Relaxed point defects in HfMoTa2Re4 (I4/mmm)

Each is one defect in a periodic cell, named by the atoms that it adds and removes. Nearby atoms may have rearranged, and its site needn't be the most stable one. Unless it was free, the lattice is the bulk crystal's, which may come from another functional.

One Hf vacancy (Hf5Mo6Re24Ta12), relaxed in r2SCAN:
47
Lattice="6.758 2.2527 6.3798 2.2527 -6.758 -6.3798 2.2527 6.758 -6.3798" pbc="T T T"
Ta 4.501 0.037 -9.632
Re 4.493 -2.24 -8
Re 6.755 0.016 -8.005
Re 4.49 2.269 -7.994
Mo 4.485 -4.521 -6.364
Mo 4.491 -0.01 -6.392
Hf 6.752 2.254 -6.386
Mo 4.504 4.509 -6.372
Hf 2.251 -2.347 -6.328
Re 4.51 -2.264 -4.782
Re 2.254 -0.012 -4.773
Re 6.766 0.015 -4.776
Re 4.495 2.262 -4.771
Re 9.066 2.277 -4.824
Re 6.749 4.509 -4.773
Re 2.249 4.552 -4.805
Re 4.441 6.786 -4.829
Ta 4.449 -4.498 -3.218
Ta 2.241 -2.266 -3.209
Ta 6.761 -2.256 -3.205
Ta 4.517 -0.001 -3.175
Ta 9.015 0.012 -3.17
Ta 2.255 2.246 -3.2
Ta 6.757 2.256 -3.199
Ta 4.499 4.513 -3.175
Ta 9.053 4.496 -3.224
Ta 6.76 6.766 -3.197
Re 6.779 -4.505 -1.584
Re 4.518 -2.254 -1.6
Re 9.016 -2.322 -1.554
Re 2.22 -0.019 -1.586
Re 6.771 -0.005 -1.595
Re 9.013 2.243 -1.604
Re 4.484 2.251 -1.591
Re 6.775 4.518 -1.609
Re 9.003 6.83 -1.551
Re 9.009 -4.486 0.002
Mo 6.771 -2.274 0.004
Hf 4.502 -0.002 -0.001
Mo 6.769 2.246 0.004
Hf 4.512 4.512 -0.007
Hf 9.009 4.51 -0.003
Mo 6.761 6.763 -0.008
Re 6.752 -0.012 1.622
Re 4.501 2.251 1.613
Re 6.767 4.518 1.615
Ta 6.753 2.255 3.209

One Ta vacancy (Hf6Mo6Re24Ta11), relaxed in r2SCAN:
47
Lattice="6.758 2.2527 6.3798 2.2527 -6.758 -6.3798 2.2527 6.758 -6.3798" pbc="T T T"
Re 4.535 0.002 -9.565
Re 4.505 -2.236 -8.01
Re 6.72 -0.001 -8.015
Re 4.531 2.226 -7.988
Hf 2.263 -2.238 -6.401
Mo 4.527 0.009 -6.376
Hf 2.272 2.234 -6.4
Mo 4.5 4.511 -6.387
Hf 6.878 2.25 -6.326
Hf 11.132 2.252 -6.294
Re 2.247 -4.527 -4.757
Re 4.501 -2.26 -4.789
Re 2.251 -0.002 -4.783
Re 6.773 -0.01 -4.792
Re 4.523 2.257 -4.797
Re 2.238 4.523 -4.764
Re 6.77 4.513 -4.781
Re 4.469 6.755 -4.78
Ta 4.511 -4.504 -3.167
Ta 2.247 -2.261 -3.205
Ta 6.768 -2.247 -3.222
Ta 4.5 -0.006 -3.179
Ta 9.026 0.07 -3.234
Ta 2.249 2.254 -3.213
Ta 6.775 2.254 -3.217
Ta 9.026 4.432 -3.234
Ta 4.51 4.503 -3.18
Ta 6.762 6.746 -3.224
Re 9.048 2.253 -1.652
Re 6.757 -4.52 -1.627
Re 4.5 -2.26 -1.601
Re 9.011 -2.243 -1.608
Re 2.23 0.003 -1.584
Re 6.766 -0.002 -1.613
Re 4.513 2.252 -1.621
Re 6.763 4.512 -1.609
Re 9.021 6.742 -1.605
Mo 6.765 -2.216 -0.017
Hf 4.499 0.005 -0.014
Mo 2.23 2.232 -0.006
Mo 6.751 2.25 0.012
Hf 4.497 4.494 -0.017
Mo 6.786 6.719 -0.007
Re 6.765 -0.003 1.595
Re 4.502 2.244 1.588
Re 6.764 4.5 1.595
Ta 6.761 2.249 3.222

One Mo vacancy (Hf6Mo5Re24Ta12), relaxed in r2SCAN:
47
Lattice="6.758 2.2527 6.3798 2.2527 -6.758 -6.3798 2.2527 6.758 -6.3798" pbc="T T T"
Ta 4.508 0.056 -9.533
Re 4.512 -2.254 -7.974
Re 6.733 -0.009 -7.975
Hf 2.25 -2.271 -6.371
Re 4.508 -0.049 -6.365
Hf 2.387 2.248 -6.448
Hf 6.635 2.246 -6.444
Hf 11.255 2.264 -6.37
Mo 4.5 4.54 -6.372
Re 2.259 -4.507 -4.763
Re 4.511 -2.235 -4.787
Re 2.269 -0.013 -4.778
Re 6.76 -0.001 -4.792
Re 4.512 2.236 -4.769
Re 8.994 2.253 -4.788
Re 2.257 4.512 -4.771
Re 6.77 4.499 -4.779
Re 4.508 6.748 -4.775
Ta 4.494 -4.511 -3.167
Ta 2.253 -2.309 -3.158
Ta 6.769 -2.249 -3.214
Ta 4.507 -0.009 -3.166
Ta 9.026 0.001 -3.181
Ta 2.259 2.249 -3.226
Ta 6.764 2.25 -3.222
Ta 4.51 4.512 -3.163
Ta 9.027 4.5 -3.177
Ta 6.766 6.754 -3.208
Re 6.738 -4.509 -1.596
Re 9.017 -2.253 -1.61
Re 4.498 -2.246 -1.607
Re 2.257 0.007 -1.602
Re 6.767 0.002 -1.609
Re 9.045 2.239 -1.591
Re 4.514 2.256 -1.603
Re 6.788 4.506 -1.599
Re 9.03 6.767 -1.6
Mo 6.741 -2.268 -0.005
Hf 4.519 0.011 0.006
Mo 2.265 2.252 -0.016
Mo 6.784 2.261 0.007
Hf 4.525 4.495 0.003
Mo 6.768 6.761 0.007
Re 6.766 0.002 1.609
Re 4.497 2.256 1.612
Re 6.788 4.499 1.582
Ta 6.763 2.254 3.208

One Re vacancy (Hf6Mo6Re23Ta12), relaxed in r2SCAN:
47
Lattice="6.758 2.2527 6.3798 2.2527 -6.758 -6.3798 2.2527 6.758 -6.3798" pbc="T T T"
Ta 4.5 0.015 -9.585
Re 4.502 -2.242 -7.984
Re 6.757 0.003 -7.993
Re 4.5 2.254 -7.992
Mo 4.489 -0.019 -6.375
Hf 6.743 2.245 -6.389
Hf 2.254 2.254 -6.387
Mo 4.493 4.523 -6.371
Hf 2.25 -6.642 -6.32
Hf 2.251 -2.37 -6.319
Re 4.512 -2.268 -4.78
Re 2.252 -0.02 -4.784
Re 6.757 0 -4.777
Re 4.502 2.252 -4.773
Re 9.001 2.264 -4.778
Re 2.254 4.526 -4.784
Re 6.749 4.503 -4.779
Re 4.511 6.776 -4.781
Ta 4.45 -4.506 -3.218
Ta 2.243 -2.268 -3.207
Ta 6.753 -2.257 -3.215
Ta 4.505 0.001 -3.168
Ta 9.011 -0.001 -3.164
Ta 2.257 2.253 -3.222
Ta 6.764 2.254 -3.203
Ta 4.507 4.507 -3.172
Ta 9.062 4.506 -3.219
Ta 6.76 6.762 -3.202
Re 6.748 -4.504 -1.606
Re 4.511 -2.256 -1.605
Re 9.015 -2.253 -1.618
Re 2.247 -0.012 -1.605
Re 6.761 0.001 -1.598
Re 9.015 2.235 -1.589
Re 4.493 2.254 -1.598
Re 6.773 4.504 -1.613
Re 9.009 6.775 -1.589
Mo 6.727 -2.259 -0.007
Hf 4.506 -0.002 -0.004
Mo 6.774 2.244 -0.002
Mo 2.276 2.253 -0.001
Hf 4.522 4.514 -0.008
Mo 6.773 6.771 -0.011
Re 6.753 -0.015 1.607
Re 4.515 2.256 1.601
Re 6.764 4.507 1.596
Ta 6.753 2.253 3.217
